Relaxed surfaces of CaRu4As12 (Im-3)

Miller indices refer to the conventional cell with roughly a = 8.6 Å. A slab's termination, or an adsorbate's site, needn't be the most stable one. Unless it was free, the lattice is the bulk crystal's, which may come from another functional.

A (100) slab (36 As, 3 Ca and 12 Ru atoms), relaxed in r2SCAN with the first 17 atoms held:
51
Lattice="8.5316 0 0 0 8.5316 0 0 0 26.5466" pbc="T T F"
As 0 1.273 11.776
As 1.271 4.266 11.778
As 7.261 4.266 11.778
As 0 7.259 11.776
Ru 2.133 2.133 12.638
Ru 6.399 2.133 12.638
Ru 2.133 6.399 12.638
Ru 6.399 6.399 12.638
As 2.995 0 13.498
As 5.537 0 13.498
As 4.266 2.993 13.5
As 4.266 5.539 13.5
Ca 0 0 14.771
As 1.273 2.995 14.771
As 7.259 2.995 14.771
As 1.273 5.537 14.771
As 7.259 5.537 14.771
As 2.983 0 7.639
As 5.549 0 7.639
As 4.266 3.06 7.841
As 4.266 5.471 7.841
Ru 2.18 2.09 8.415
Ru 6.352 2.09 8.415
Ru 2.18 6.442 8.415
Ru 6.352 6.442 8.415
As 0 1.238 9.232
As 1.261 4.266 9.217
As 7.271 4.266 9.217
As 0 7.294 9.232
As 2.988 1.296 10.509
As 5.544 1.296 10.509
As 2.988 7.236 10.509
As 5.544 7.236 10.509
Ca 4.266 4.266 10.73
As 4.266 2.993 16.04
As 4.266 5.539 16.04
As 2.997 0 16.088
As 5.535 0 16.088
Ru 2.14 2.176 17.006
Ru 6.392 2.176 17.006
Ru 2.14 6.355 17.006
Ru 6.392 6.355 17.006
As 0 1.159 17.578
As 1.251 4.266 17.565
As 7.28 4.266 17.565
As 0 7.373 17.578
Ca 4.266 4.266 18.646
As 3.044 1.248 19.076
As 5.488 1.248 19.076
As 3.044 7.284 19.076
As 5.488 7.284 19.076

A (310) slab (48 As, 4 Ca and 16 Ru atoms), relaxed in r2SCAN with the first 23 atoms held:
68
Lattice="8.5316 0 0 -4.2658 13.4897 0 0 0 26.0949" pbc="T T F"
As 0 12.944 11.012
As 1.271 3.905 11.154
As 7.261 3.905 11.154
As 4.266 8.353 11.295
Ru 2.133 0 12.1
Ru 6.399 0 12.1
As 4.266 5.137 12.906
As -1.271 9.584 13.047
As 1.271 9.584 13.047
As 0 0.546 13.189
As -1.273 6.343 13.306
As 1.273 6.343 13.306
Ru 2.133 4.047 13.449
Ru 6.399 4.047 13.449
Ca 4.266 10.792 13.449
As 2.993 1.751 13.593
As 5.539 1.751 13.593
As 4.266 7.548 13.71
As -1.271 11.999 13.852
As 1.271 11.999 13.852
As 0 2.957 13.993
Ru -2.133 8.094 14.798
Ru 2.133 8.094 14.798
As 0 2.36 7.594
As 3.023 6.956 7.59
As 5.509 6.956 7.59
Ru 2.114 1.311 8.13
Ru 6.417 1.311 8.13
As 3.083 3.519 8.198
As 5.449 3.519 8.198
As -3.06 12.511 8.301
As 3.06 12.511 8.301
As 0 4.699 8.435
Ca 0 7.926 8.417
As 3.019 9.354 8.449
As 5.512 9.354 8.449
As 4.266 0.456 8.668
Ru 2.1 5.437 9.291
Ru 6.431 5.437 9.291
As 1.285 1.474 10.359
As 7.246 1.474 10.359
As 4.266 5.947 10.445
As 0 10.493 10.398
Ru -2.099 9.46 10.699
Ru 2.099 9.46 10.699
As -3 11.722 10.667
As 3 11.722 10.667
As -1.273 7.132 10.888
As 1.273 7.132 10.888
Ca 4.266 2.675 11.017
As 4.266 13.208 15.618
As 2.987 4.192 15.741
As 5.544 4.192 15.741
As 0 8.74 15.717
Ca 0 5.402 15.826
As 3.016 0.934 16.013
As 5.516 0.934 16.013
As -3.082 9.937 16.049
As 3.082 9.937 16.049
Ru -2.099 12.111 16.072
Ru 2.099 12.111 16.072
As 0 2.176 16.389
As 3.022 6.58 16.602
As 5.509 6.58 16.602
As 0 11.104 16.582
Ru 2.19 2.696 17.389
Ru 6.342 2.696 17.389
As 4.266 2.777 18.338

A (110) slab (24 As, 2 Ca and 8 Ru atoms), relaxed in r2SCAN with the first 14 atoms held:
34
Lattice="7.3886 0 0 -2.4629 6.966 0 0 0 26.1856" pbc="T T F"
Ru 3.694 0 11.425
Ru -1.231 3.483 11.425
Ca 2.463 3.483 11.425
As -0.001 1.557 12.325
As 3.457 6.448 12.325
As -0.001 5.225 12.643
As 3.457 1.221 13.543
As 4.927 3.299 13.543
Ru 1.231 1.742 14.441
As 1.468 4.186 14.443
Ru 3.694 5.225 14.441
As -1.468 6.263 14.44
As 4.925 0.184 15.34
As 6.394 2.262 15.34
As -1.401 4.766 7.643
As -0.035 6.698 7.643
As 6.476 0.646 8.488
Ru 1.242 1.7 8.479
Ru 3.737 5.229 8.479
As 3.322 2.875 8.565
As 0.052 3.633 9.351
As 1.518 5.706 9.351
As 4.903 1.758 10.165
As 1.48 0.527 10.55
As 4.922 5.395 10.55
As -0.015 5.235 16.262
As 2.475 1.903 16.553
As 3.957 3.999 16.553
Ca 7.377 0.008 17.139
Ru 3.798 0 17.452
Ru -1.197 3.385 17.452
As 4.988 1.698 18.404
As 1.06 2.986 18.352
As 2.464 4.972 18.352

A (301) slab (48 As, 4 Ca and 16 Ru atoms), relaxed in r2SCAN with the first 27 atoms held:
68
Lattice="8.5316 0 0 4.2658 13.4897 0 0 0 26.0985" pbc="T T F"
As 4.266 2.154 11.013
As 4.266 11.052 11.3
As 7.259 8.237 11.701
As 9.804 8.237 11.701
As 2.995 4.993 11.961
As 5.537 4.993 11.961
Ru 2.133 2.698 12.103
Ru 6.399 2.698 12.103
As 1.271 0.402 12.244
As 7.261 0.402 12.244
As 7.259 10.648 12.505
As 9.804 10.648 12.505
As 4.266 7.834 12.906
As 8.532 3.241 13.193
Ca 4.266 0 13.452
Ru 2.133 6.745 13.452
Ru 6.399 6.745 13.452
As 4.266 10.248 13.711
As 8.532 5.656 13.998
As 2.993 2.841 14.399
As 5.539 2.841 14.399
As 5.537 13.087 14.659
As 11.527 13.087 14.659
Ru 6.399 10.792 14.801
Ru 10.665 10.792 14.801
As 7.261 8.496 14.942
As 9.802 8.496 14.942
As 8.532 5.056 7.816
Ru 2.142 3.961 8.181
Ru 6.39 3.961 8.181
As 8.532 7.336 8.541
Ca 4.266 10.927 8.511
As 4.266 3.056 8.6
As 1.24 0.233 8.929
As 7.291 0.233 8.929
As 7.263 10.313 9.354
As 9.8 10.313 9.354
As 2.977 5.77 9.515
As 5.555 5.77 9.515
Ru 6.445 8.1 9.457
Ru 10.618 8.1 9.457
As 1.278 2.599 9.857
As 7.253 2.599 9.857
As 8.532 13.214 10.442
As 4.266 8.632 10.46
Ru 6.43 12.17 10.653
Ru 10.634 12.17 10.653
Ca 8.532 5.357 10.977
As 2.994 5.289 15.21
As 5.538 5.289 15.21
As 8.532 2.468 15.669
As 8.532 11.517 15.688
Ca 4.266 8.124 15.928
Ru 2.141 1.354 16.222
Ru 6.391 1.354 16.222
As 8.532 4.814 16.434
As 4.266 0.233 16.466
As 5.571 10.745 17.13
As 11.493 10.745 17.13
As 7.329 7.658 17.309
As 9.734 7.658 17.309
As 2.987 3.154 17.519
As 5.544 3.154 17.519
Ru 2.216 5.444 17.473
Ru 6.316 5.444 17.473
As 5.449 13.158 17.687
As 11.615 13.158 17.687
As 4.266 5.932 18.328
